Relaxed surfaces of Te22Bi15 (Cm)

Miller indices refer to the conventional cell with roughly a = 53.5 Å, b = 4.4 Å, c = 29.1 Å, beta = 153.3°. A slab's termination, or an adsorbate's site, needn't be the most stable one. Unless it was free, the lattice is the bulk crystal's, which may come from another functional.

A (11 1 -4) slab (60 Bi and 88 Te atoms), relaxed in r2SCAN+rVV10 with the first 58 atoms held:
148
Lattice="14.6685 0 0 2.3769 34.0025 0 0 0 27.6985" pbc="T T F"
Te 0.891 11.271 11.453
Bi 12.695 12.807 11.55
Te 10.11 14.459 11.737
Te 15.504 22.946 11.69
Bi 12.896 24.507 11.933
Te 10.034 26.178 11.926
Te 7.501 3.95 12.019
Bi 7.234 27.693 12.081
Bi 4.932 5.61 12.209
Te 4.722 29.488 12.202
Te 2.032 7.115 12.308
Bi 13.834 8.675 12.386
Te 11.263 10.326 12.582
Te 2.07 18.804 12.595
Bi 14.169 20.439 12.805
Te 11.306 22.005 12.879
Te 11.017 33.779 12.887
Bi 8.406 23.53 12.962
Bi 6.076 1.47 13.054
Te 3.205 3.01 13.144
Bi 14.958 4.533 13.219
Te 5.853 25.189 13.164
Te 12.402 6.186 13.423
Te 3.188 14.658 13.427
Bi 15.289 16.316 13.621
Te 11.948 29.589 13.634
Te 12.409 17.855 13.706
Bi 9.512 19.36 13.806
Te 15.721 28.465 13.798
Bi 9.467 31.333 13.814
Bi 1.477 0.467 14.034
Te 6.967 21.055 13.985
Te 6.661 32.86 13.957
Bi 14.604 31.094 14.163
Te 13.521 2.021 14.271
Te 4.343 10.534 14.266
Bi 1.77 12.179 14.466
Te 13.556 13.716 14.551
Bi 10.691 15.252 14.649
Te 8.107 16.904 14.835
Te 13.5 25.391 14.788
Bi 10.892 26.952 15.032
Te 8.03 28.623 15.025
Te 5.497 6.395 15.117
Bi 5.231 30.138 15.18
Bi 2.928 8.055 15.308
Te 2.719 31.933 15.301
Te 14.697 9.56 15.407
Bi 11.831 11.12 15.484
Te 9.259 12.771 15.68
Te 14.735 21.249 15.693
Bi 12.166 22.884 15.903
Te 6.636 2.221 15.986
Te 9.302 24.45 15.978
Bi 6.403 25.975 16.061
Bi 4.073 3.915 16.153
Te 1.201 5.455 16.243
Te 3.85 27.634 16.263
Te 1.875 13.068 7.509
Te 7.442 9.819 7.607
Bi 4.896 11.252 7.721
Te 10.944 16.118 7.813
Bi 13.47 14.601 7.858
Te 3.181 8.972 8.272
Te 8.734 5.747 8.511
Bi 6.313 7.331 8.561
Bi 15.164 10.674 8.572
Te 12.298 12.038 8.675
Te 2.954 20.588 8.822
Bi 14.98 21.923 8.991
Te 12.105 23.721 8.951
Te 9.765 1.633 9.227
Bi 7.326 3.26 9.178
Bi 9.072 25.305 9.228
Te 4.154 4.753 9.254
Te 6.692 26.949 9.316
Bi 1.235 6.262 9.491
Te 13.411 7.946 9.562
Te 4.207 16.412 9.598
Bi 1.848 18.1 9.716
Te 13.382 19.605 9.723
Bi 10.736 21.359 10.028
Bi 10.832 33.151 10.032
Te 5.3 0.607 10.106
Te 7.886 22.78 10.108
Te 13.26 31.466 10.094
Te 13.787 27.031 10.187
Bi 2.708 2.253 10.264
Te 14.551 3.806 10.347
Bi 2.677 14.033 10.337
Te 5.24 12.267 10.47
Te 14.375 15.411 10.509
Bi 11.269 16.944 10.54
Bi 11.694 29.08 10.715
Te 8.909 18.634 10.862
Te 8.719 30.45 10.942
Bi 16.34 28.343 10.994
Bi 6.116 32.074 11.18
Te 3.362 33.697 11.283
Te 6.424 8.128 11.43
Bi 3.839 9.747 11.381
Te 2.859 25.862 11.398
Bi 12.903 6.962 16.311
Te 10.329 8.584 16.278
Te 15.74 16.976 16.426
Bi 12.971 18.696 16.461
Te 10.389 20.28 16.727
Te 13.723 30.627 16.819
Te 10.037 32.021 16.8
Bi 7.216 21.692 16.87
Te 4.986 23.534 17.038
Bi 7.719 33.803 17.061
Te 2.397 1.356 17.258
Bi 14.18 2.787 17.331
Te 11.525 4.39 17.28
Te 2.204 12.865 17.334
Bi 14.063 14.532 17.358
Te 11.511 16.141 17.624
Bi 12.69 33.438 17.645
Bi 8.333 17.624 17.677
Te 5.894 19.24 17.706
Te 11.453 27.724 17.896
Bi 8.633 29.15 17.938
Te 3.343 8.792 18.152
Bi 15.396 10.47 18.184
Te 6.003 30.986 18.232
Bi 2.965 32.53 18.251
Te 12.597 11.936 18.459
Bi 9.431 13.485 18.518
Te 7.023 15.127 18.517
Te 12.704 23.644 18.662
Bi 10.266 25.187 18.745
Te 13.041 0.434 18.787
Te 4.479 4.788 19.041
Te 7.243 26.85 19.027
Bi 4.463 28.639 18.982
Bi 1.707 6.278 19.104
Bi 10.469 9.412 19.128
Te 8.049 10.985 19.227
Te 13.568 7.739 19.445
Te 16.596 30.155 19.418
Bi 8.587 1.498 19.68
Te 5.856 0.526 19.844
Bi 3.065 2.414 19.914
Bi 11.795 5.487 20.006
Te 9.291 6.88 20.079
Te 0.346 3.711 20.2
Te 12.122 32.984 20.387

A (31-1) slab (45 Bi and 66 Te atoms), relaxed in r2SCAN+rVV10 with the first 42 atoms held:
111
Lattice="13.2656 0 0 -2.5138 27.4284 0 0 0 27.8854" pbc="T T F"
Te 7.294 11.703 11.49
Bi 10.061 2.539 11.83
Bi -1.061 23.723 11.809
Te 1.377 14.82 12.031
Te 10.288 21.102 12.095
Te 5.956 27.398 12.161
Te 4.884 6.12 12.39
Bi -0.199 12.241 12.366
Bi 8.38 18.482 12.383
Te 11.085 9.622 12.641
Te 2.428 3.079 12.682
Te 6.796 15.893 12.719
Bi 9.504 6.745 13.046
Bi 0.953 0.434 13.05
Te 0.839 18.991 13.258
Te 9.757 25.269 13.325
Te 7.977 4.119 13.401
Bi -0.725 16.409 13.596
Bi 7.859 22.638 13.616
Te 1.45 7.46 13.783
Te 10.63 13.784 13.885
Te 6.275 20.059 13.951
Bi 4.387 8.405 14.07
Bi 8.72 11.23 14.156
Bi 0.283 4.557 14.266
Te 0.3 23.143 14.489
Te 11.79 2.007 14.563
Te 7.465 8.48 14.588
Bi -1.268 20.562 14.827
Bi 7.293 26.779 14.846
Te 1.159 11.616 15.057
Te 10.072 17.919 15.117
Te 5.739 24.222 15.18
Bi -0.555 9.122 15.348
Bi 8.146 15.322 15.395
Te 11.123 6.26 15.748
Te 6.556 12.707 15.737
Te -0.198 27.309 15.725
Bi 9.322 3.543 16.077
Bi -1.8 24.727 16.057
Te 0.638 15.824 16.278
Te 9.549 22.106 16.343
Te 1.426 25.445 7.489
Te 11.155 20.11 7.843
Bi -0.193 23.048 7.834
Te 5.751 5.735 7.891
Te 2.282 13.775 7.98
Te 11.811 8.496 8.371
Bi 0.61 11.399 8.386
Bi 9.127 17.337 8.41
Bi 8.576 5.71 8.605
Te 7.568 14.881 8.574
Te 3.392 2.201 8.685
Te 2.021 6.435 9.041
Te 10.697 24.316 8.961
Bi -0.455 27.069 8.981
Te 1.766 18.043 9.087
Bi 0.393 15.497 9.317
Bi 9.133 21.584 9.381
Te 11.579 12.753 9.54
Te 8.111 3.103 9.69
Te 7.172 19.098 9.723
Bi 4.632 7.51 9.896
Bi 9.892 10.075 9.879
Bi 1.178 3.498 10.055
Te 1.086 22.156 10.333
Te 12.567 1.044 10.376
Bi -0.442 19.466 10.374
Te 7.988 7.738 10.627
Te 10.798 16.893 10.775
Bi 0.142 7.897 10.866
Te 1.888 10.519 10.894
Bi 8.093 25.801 10.88
Te 6.598 23.253 10.996
Bi 8.743 14.253 11.156
Te 11.777 5.239 11.518
Te 0.611 26.296 11.657
Te 7.667 0.985 16.242
Te 4.111 7.107 16.602
Bi -0.771 13.275 16.637
Bi 7.531 19.588 16.823
Te 1.539 4.079 16.932
Te 5.988 16.91 16.866
Bi 0.07 1.39 17.014
Te 10.41 10.609 17.064
Te 8.972 26.244 17.427
Bi 8.719 7.86 17.512
Bi 4.13 9.804 17.499
Te -0.067 19.967 17.532
Te 7.217 5.112 17.598
Bi 11.282 17.521 17.794
Bi 6.763 23.634 17.888
Te 0.821 8.506 18.026
Te 5.382 21.068 18.121
Te 9.662 14.788 18.27
Bi 12.414 5.796 18.393
Bi 7.704 12.183 18.415
Te -0.481 24.144 18.578
Bi 11.229 21.712 18.808
Bi 8.757 0.208 18.905
Te 10.954 3.035 18.928
Te 6.596 9.43 19.046
Te 0.471 12.642 19.181
Te 4.702 25.2 19.2
Bi 12.15 10.189 19.412
Bi 7.304 16.111 19.374
Te 9.225 18.932 19.356
Te 5.689 13.675 19.819
Te 10.296 7.285 19.989
Bi 8.564 4.249 20.071
Te 6.942 1.86 20.444

A (51-1) slab (45 Bi and 66 Te atoms), relaxed in r2SCAN+rVV10 with the first 43 atoms held:
111
Lattice="14.6685 0 0 -6.2807 28.2411 0 0 0 25.7796" pbc="T T F"
Te 4.416 5.797 10.746
Bi 5.771 22.571 10.931
Te 7.489 25.339 10.897
Te 0.644 6.913 10.961
Te 4.339 19.888 11.088
Bi -0.412 3.962 11.413
Te 12.666 1.289 11.483
Bi 4.592 26.727 11.488
Te -0.288 11.115 11.635
Bi -1.837 8.5 11.706
Te 3.187 24.069 11.651
Te 11.395 5.542 11.956
Bi 3.299 8.159 11.956
Bi 9.767 2.702 12.063
Te 8.328 0.028 12.214
Te -1.427 15.341 12.189
Te 10.025 9.894 12.343
Bi 11.817 12.66 12.35
Bi 8.595 6.923 12.601
Te -2.581 19.531 12.748
Te 7.214 4.201 12.8
Bi 7.218 11.389 12.945
Te 8.946 14.083 12.942
Bi 10.673 16.847 12.915
Te 6.083 8.577 13.307
Te -3.736 23.701 13.312
Bi 6.031 15.497 13.514
Te 7.773 18.236 13.504
Bi 9.515 21.018 13.478
Te 4.593 12.779 13.681
Te -4.854 27.89 13.891
Bi 8.366 25.202 14.041
Bi 4.907 19.683 14.09
Te 6.632 22.441 14.064
Te 3.474 16.991 14.251
Te 0.192 3.858 14.4
Te 2.413 7.086 14.477
Bi 13.526 1.123 14.628
Te 5.485 26.627 14.628
Te -1.36 8.202 14.691
Bi 3.768 23.859 14.662
Te 2.335 21.177 14.819
Bi 12.253 5.251 15.144
Te 2.709 5.576 6.792
Te 0.08 0.085 7.764
Bi 1.441 2.774 7.92
Bi 0.426 7.292 8.054
Te 5.262 22.84 8.059
Bi 6.607 25.372 8.084
Te 13.626 4.253 8.156
Bi 4.442 7.349 8.263
Te 12.179 8.477 8.431
Te 4.219 27.049 8.509
Bi 12.058 1.462 8.556
Te 2.447 9.47 8.557
Te 0.588 14.16 8.649
Bi -0.869 11.664 8.792
Bi 10.628 5.831 9.012
Te 9.336 2.949 9.15
Te 11.098 12.737 9.156
Bi 9.356 10.018 9.305
Bi -1.761 15.778 9.298
Te -0.404 18.349 9.287
Te 8.078 7.2 9.431
Te 9.735 16.985 9.842
Bi -2.835 19.875 9.84
Te -1.477 22.452 9.835
Te 6.797 11.415 9.89
Bi 8.136 14.387 9.914
Te -2.698 26.604 10.299
Bi -3.907 23.95 10.378
Te 5.6 15.73 10.465
Bi 7.081 18.506 10.475
Te 8.636 21.189 10.529
Te 2.221 2.561 10.769
Bi -5.243 27.954 10.782
Te 10.658 2.53 15.315
Te -2.344 12.382 15.284
Te 1.138 25.32 15.287
Bi 10.777 9.747 15.389
Bi 2.407 28.108 15.405
Te 9.36 6.855 15.538
Bi 1.51 9.618 15.661
Bi 7.527 3.939 15.757
Te 6.212 1.336 15.906
Bi 9.662 13.878 15.939
Te -3.554 16.619 15.884
Te 8.059 11.175 15.959
Bi 6.418 8.12 16.228
Te 5.177 5.494 16.455
Te 6.922 15.325 16.517
Bi 8.476 18.037 16.512
Bi 5.039 12.618 16.595
Te 9.954 20.77 16.587
Bi 7.418 22.149 16.939
Te 8.807 24.932 16.905
Te 4.059 9.837 17.242
Te 2.514 13.964 17.193
Bi 3.74 16.632 17.153
Te 5.727 19.482 17.165
Te 13.96 0.852 17.572
Te 1.256 18.09 17.635
Bi 5.86 26.479 17.566
Bi 2.61 20.657 17.703
Te 0.122 8.531 17.794
Te 4.388 23.692 17.849
Te 12.952 5.131 17.943
Bi 11.622 2.532 18.114
Bi 1.697 24.781 18.136
Te 0.25 22.274 18.307
Te 3.374 27.896 18.312

A (91-3) slab (60 Bi and 88 Te atoms), relaxed in r2SCAN+rVV10 with the first 56 atoms held:
148
Lattice="14.6685 0 0 4.3806 31.7092 0 0 0 27.7013" pbc="T T F"
Te 4.321 5.338 11.328
Bi 12.425 31.207 11.422
Te 8.37 18.108 11.479
Te 16.431 25.469 11.62
Te 5.46 1.124 11.769
Te 9.301 13.865 11.813
Bi 5.807 19.778 11.811
Bi 13.564 27.013 11.85
Te 13.074 12.731 11.867
Te 17.603 21.301 12.051
Bi 6.82 15.584 12.163
Te 10.993 28.637 12.206
Bi 14.688 22.81 12.275
Bi 11.957 15.311 12.487
Te 4.014 17.089 12.455
Te 10.854 9.575 12.552
Te 12.132 24.435 12.639
Bi 15.876 18.683 12.688
Bi 8.246 11.104 12.947
Te 12.088 5.364 13.048
Te 5.384 12.768 13.103
Te 13.251 20.207 13.077
Bi 9.519 6.971 13.416
Bi 2.584 14.261 13.405
Te 13.206 1.157 13.471
Te 6.655 8.522 13.643
Te 14.741 16.035 13.701
Bi 10.639 2.787 13.826
Bi 3.756 10.032 13.875
Te 4.073 28.68 13.903
Te 7.758 4.311 14.061
Te 15.871 11.663 14.239
Bi 4.862 5.799 14.308
Te 5.227 24.477 14.346
Bi 16.168 30.297 14.263
Te 8.906 0.11 14.498
Bi 6.041 1.628 14.745
Te 2.317 7.469 14.651
Bi 17.327 26.111 14.697
Te 6.366 20.238 14.802
Te 14.427 27.599 14.943
Te 3.456 3.255 15.092
Te 7.298 15.996 15.135
Bi 3.803 21.908 15.134
Te 11.07 14.861 15.189
Bi 11.561 29.144 15.173
Te 15.6 23.431 15.374
Bi 4.817 17.714 15.486
Te 8.989 30.768 15.529
Bi 12.685 24.94 15.597
Bi 9.953 17.442 15.81
Te 16.679 19.219 15.777
Te 8.85 11.705 15.874
Bi 13.872 20.814 16.011
Te 10.128 26.565 15.962
Bi 6.242 13.235 16.27
Te 11.823 0.128 7.436
Bi 7.356 5.913 7.503
Te 5.004 7.514 7.731
Te 8.38 24.402 7.69
Bi 9.213 1.487 7.916
Bi 5.878 25.804 7.895
Te 17.404 27.663 7.854
Te 6.276 3.285 8.105
Te 9.576 20.253 8.125
Te 11.282 11.668 8.178
Te 4.09 23.545 8.224
Bi 14.891 29.256 8.276
Bi 7.141 21.834 8.369
Te 10.626 16.014 8.523
Te 11.991 30.83 8.488
Te 15.172 10.717 8.623
Bi 8.177 17.742 8.589
Bi 15.882 25.151 8.721
Te 5.097 19.202 8.788
Bi 9.071 13.568 8.894
Te 13.18 26.537 8.974
Bi 13.804 13.065 9.06
Bi 16.795 20.693 9.1
Te 6.064 14.904 9.162
Te 14.321 22.343 9.36
Te 13.073 7.629 9.462
Bi 3.509 16.594 9.548
Bi 10.542 9.08 9.65
Te 15.393 18.199 9.764
Te 14.263 3.377 9.851
Te 7.388 10.663 9.905
Bi 11.879 5.015 10.106
Te 8.558 6.411 10.125
Bi 4.729 12.206 10.169
Te 5.051 30.863 10.221
Bi 12.919 0.816 10.371
Bi 5.695 8.07 10.526
Te 2.112 13.957 10.49
Te 9.739 2.178 10.697
Te 6.147 26.6 10.738
Bi 18.313 28.39 10.806
Bi 6.862 3.704 11.016
Te 3.127 9.631 11.001
Te 15.314 29.702 11.148
Te 7.306 22.369 11.283
Bi 4.711 23.983 11.377
Te 10.157 7.467 16.232
Te 11.205 22.306 16.251
Te 3.378 14.865 16.569
Te 11.188 3.198 16.715
Bi 7.591 9.06 16.677
Bi 15.194 16.07 16.94
Te 12.771 18.127 16.881
Te 4.726 10.636 17.062
Bi 8.635 4.78 17.163
Te 16.607 30.703 17.155
Bi 16.237 11.971 17.344
Bi 9.474 0.599 17.361
Te 5.856 6.45 17.56
Bi 2.525 7.773 17.602
Te 13.825 13.594 17.58
Te 17.794 26.525 17.617
Te 6.908 2.229 17.779
Bi 14.989 28.158 17.782
Te 14.854 9.448 17.925
Bi 3.691 3.597 18.012
Te 4.207 22.326 18.079
Te 1.263 5.234 18.218
Te 12.39 29.721 18.232
Bi 16.363 24.049 18.286
Te 5.355 18.102 18.393
Bi 9.201 31.163 18.434
Te 9.332 16.795 18.533
Te 2.384 1.065 18.596
Bi 8.142 19.391 18.576
Bi 17.363 19.67 18.692
Te 13.503 25.51 18.669
Bi 10.352 27.007 18.857
Te 7.911 28.617 19.04
Bi 11.571 23.025 19.105
Te 6.751 13.806 19.195
Te 14.584 21.199 19.241
Bi 3.823 15.291 19.463
Te 9.067 24.443 19.459
Te 8.18 9.615 19.575
Te 15.948 16.986 19.739
Bi 12.897 18.896 19.718
Bi 5.286 11.382 19.855
Te 9.375 5.388 19.951
Bi 7.043 7.004 20.183
Te 2.612 12.733 20.299
Te 10.5 20.454 20.286

A (11 1 -5) slab (60 Bi and 88 Te atoms), relaxed in r2SCAN+rVV10 with the first 53 atoms held:
148
Lattice="13.2656 0 0 -5.4678 35.7401 0 0 0 27.6004" pbc="T T F"
Te 5.319 22.949 11.489
Bi 0.283 7.906 11.719
Bi 7.981 16.627 11.709
Te 8.072 30.137 11.723
Te 3.055 1.583 11.966
Te 8.47 2.87 12.047
Bi -2.202 23.819 12.015
Te 11.123 10.109 12.214
Te 0.42 17.395 12.318
Bi 5.643 32.212 12.331
Te 5.817 18.678 12.399
Bi 0.953 3.701 12.609
Te 4.145 11.292 12.585
Te 8.595 25.871 12.635
Bi 8.765 12.154 12.865
Bi -1.676 19.568 12.914
Te -1.915 33.071 12.859
Bi 3.648 14.101 12.977
Te 3.524 34.348 12.954
Te 11.79 5.804 13.192
Te 0.712 13.133 13.173
Bi 6.164 27.969 13.222
Te 6.726 14.413 13.397
Te 9.153 21.647 13.517
Bi -4.015 35.209 13.485
Te -1.377 28.833 13.749
Bi 9.322 7.875 13.795
Bi -1.293 15.339 13.76
Te 4.059 30.102 13.851
Te 12.271 1.55 14.084
Bi 6.669 23.719 14.114
Te 1.69 8.755 14.287
Te 7.238 10.012 14.425
Te 9.608 17.395 14.4
Bi -3.483 30.96 14.383
Bi 9.807 3.602 14.704
Te -0.839 24.58 14.652
Te 4.58 25.851 14.748
Bi -0.456 10.808 14.979
Bi 7.243 19.53 14.969
Te 7.334 33.039 14.983
Te 2.316 4.486 15.225
Te 7.731 5.772 15.307
Bi -2.941 26.722 15.275
Te 10.384 13.011 15.473
Te -0.318 20.297 15.578
Bi 4.905 35.114 15.591
Te 5.079 21.58 15.658
Te 3.407 14.194 15.845
Bi 0.214 6.603 15.869
Te 7.857 28.773 15.894
Te 2.814 0.233 16.119
Bi 8.027 15.056 16.124
Te 0.348 23 7.46
Bi 10.45 2.3 7.557
Te 8.342 31.543 7.566
Te 11.082 11.501 7.929
Bi 7.818 18.033 7.945
Te 3.459 3.006 8.021
Bi -1.781 24.881 8.05
Te 8.58 4.352 8.063
Te 1.084 18.835 8.403
Te 5.959 20.14 8.37
Te 8.866 27.3 8.44
Bi 6.222 33.468 8.353
Bi 1.353 4.856 8.654
Bi 8.905 13.374 8.738
Te -1.408 34.443 8.793
Te 9.183 0.066 8.873
Bi -0.975 20.863 8.886
Te 11.934 7.202 9.051
Bi 6.849 29.435 9.148
Te 1.432 14.493 9.177
Te 9.559 23.052 9.207
Bi 2.092 0.753 9.293
Te 6.457 15.809 9.28
Te 1.213 10.049 9.526
Bi 9.838 9.27 9.64
Bi -0.467 16.68 9.587
Te -1.037 30.234 9.594
Te 12.575 2.945 9.719
Bi 3.935 11.092 9.716
Te 4.423 31.59 9.682
Te 4.867 8.473 9.909
Bi -3.033 32.338 10.04
Te 9.779 18.692 10.057
Bi 7.278 25.302 10.063
Te 7.425 11.362 10.247
Bi -0.39 12.439 10.287
Bi 10.098 5.17 10.467
Te -0.575 25.963 10.51
Te 4.976 27.221 10.628
Te 7.542 34.427 10.77
Bi 7.301 20.819 10.914
Bi -2.609 28.204 10.934
Te 10.337 14.493 11.021
Te 2.534 5.906 11.147
Te 7.996 7.156 11.256
Bi 10.483 0.727 11.493
Te -0.012 21.718 11.547
Bi 2.52 16.97 15.936
Te 8.168 1.484 16.086
Te 5.742 17.244 16.276
Te -0.24 16.008 16.434
Te 11.097 8.702 16.556
Bi -2.149 22.442 16.56
Bi 0.836 2.375 16.728
Bi 5.32 30.716 16.66
Te 8.491 24.478 16.873
Te -2.303 31.716 16.998
Te 3.242 32.953 17.038
Bi 8.357 10.751 17.212
Bi -2.317 18.173 17.192
Te 11.625 4.496 17.513
Te 6.445 12.921 17.496
Bi 5.73 26.569 17.531
Bi -4.602 33.64 17.543
Te 0.799 11.686 17.564
Te -1.724 27.441 17.899
Bi 8.633 6.506 18.028
Te 3.758 28.672 18.013
Te 8.419 19.877 18.11
Bi -1.808 13.668 18.229
Bi 6.122 22.487 18.264
Te 11.818 0.125 18.356
Te 1.582 7.369 18.438
Bi -4.143 29.54 18.423
Te 6.725 8.649 18.464
Bi 1.619 20 18.486
Te -0.241 23.281 18.608
Te 9.481 15.935 18.724
Bi 9.134 2.35 18.751
Te 2.487 17.209 18.802
Te 4.102 24.48 18.804
Bi -0.803 9.683 18.947
Bi 6.277 18.103 19.017
Te 7.062 31.639 19.171
Te 2.145 3.073 19.264
Te 7.088 4.372 19.254
Bi -3.501 25.563 19.269
Bi 4.419 34.031 19.515
Bi 0.216 5.125 19.708
Te 4.581 20.399 19.676
Bi -2.343 21.591 19.678
Te 10.169 11.562 19.754
Te -0.918 19.048 19.752
Te 7.783 0.188 20.128
Te 7.664 27.363 20.063

A (51-2) slab (45 Bi and 66 Te atoms), relaxed in r2SCAN+rVV10 with the first 49 atoms held:
111
Lattice="13.2656 0 0 -3.2523 28.7477 0 0 0 28.9743" pbc="T T F"
Te 8.203 8.025 11.928
Te 1.897 11.196 11.928
Bi 1.022 4.098 12.189
Bi 8.38 19.212 12.322
Te 9.757 26.064 12.251
Te 7.294 12.376 12.44
Te 1.377 15.539 12.514
Bi 0.184 8.773 12.585
Te 12.529 1.62 12.86
Bi 7.859 23.505 12.928
Te 6.796 16.701 13.037
Te 0.839 19.845 13.112
Bi -0.199 13.037 13.228
Te 11.861 6.001 13.404
Bi 7.293 27.782 13.532
Te 6.275 21.004 13.639
Te 0.3 24.133 13.717
Bi -0.725 17.341 13.828
Te 11.085 10.488 13.886
Bi 10.061 3.362 14.131
Te 4.884 6.987 14.155
Te 5.739 25.302 14.24
Te -0.198 28.436 14.323
Bi -1.268 21.63 14.432
Te 10.63 14.787 14.501
Bi 9.504 7.702 14.711
Te 8.47 0.87 14.837
Te 2.428 4.022 14.893
Bi -1.8 25.931 15.033
Bi 8.72 12.302 15.147
Te 10.072 19.059 15.109
Te 1.45 8.518 15.335
Te 7.977 5.157 15.451
Bi 4.387 9.495 15.48
Bi 0.953 1.461 15.649
Te 9.549 23.381 15.703
Bi 8.146 16.532 15.768
Te 7.465 9.646 15.98
Te 1.159 12.817 15.981
Bi 0.283 5.718 16.242
Te 9.019 27.684 16.303
Bi 7.641 20.832 16.374
Te 6.556 13.996 16.493
Bi -0.555 10.393 16.637
Te 0.638 17.159 16.567
Te 11.79 3.24 16.912
Bi 7.12 25.125 16.98
Te 6.057 18.322 17.09
Te 0.1 21.465 17.164
Te 2.665 5.369 6.783
Bi 4.824 7.132 7.436
Bi 1.607 2.624 8.426
Te 3.236 9.345 8.422
Te 2.109 14.044 8.598
Bi 1.11 7.21 8.709
Te 0.071 0.123 8.789
Te 12.7 4.411 9.23
Te 1.741 18.342 9.224
Bi 0.543 11.74 9.35
Te 5.69 5.759 9.847
Bi 0.239 15.942 9.823
Te 1.259 22.521 9.811
Bi 8.072 26.096 9.782
Te 11.916 8.818 9.871
Bi 11.049 1.769 10.166
Te 6.516 23.775 10.318
Te 0.638 26.775 10.321
Te 11.453 13.162 10.419
Bi -0.27 20.125 10.397
Bi 10.258 6.143 10.777
Te 6.098 28.046 10.768
Te 3.21 2.428 10.9
Bi -0.754 24.274 10.963
Bi 9.525 10.751 11.209
Te 10.763 17.469 11.187
Te 8.808 3.572 11.377
Te 2.276 6.844 11.392
Bi 5.171 8.091 11.441
Bi -1.456 28.45 11.459
Te 10.274 21.748 11.827
Bi 8.973 15.088 11.874
Bi -0.976 14.745 17.18
Te 11.086 7.639 17.291
Te 5.463 22.607 17.515
Te 4.378 7.426 17.688
Te -0.577 25.75 17.689
Bi 9.719 0.798 17.782
Bi -1.723 18.91 17.769
Te 10.342 12.095 17.889
Bi 8.97 5.036 18.155
Bi -2.065 23.113 18.221
Te 4.957 26.918 18.229
Te 2.145 1.291 18.414
Te 9.878 16.365 18.39
Bi 8.54 9.766 18.708
Te 7.614 2.545 18.828
Te 1.518 5.629 18.886
Bi -3.036 27.596 19.02
Te 6.753 7.04 19.054
Te 9.326 20.665 19.086
Bi 7.67 13.856 19.214
Bi 0.194 3.109 19.545
Te 6.323 11.306 19.758
Bi 7.144 18.054 19.804
Te 8.631 24.975 19.848
Te 11.405 0.54 20.343
Bi 6.517 22.201 20.266
Te 5.646 15.593 20.36
Bi 6.276 26.389 20.814
Te 5.056 19.778 20.891
Te 4.668 24.059 21.508
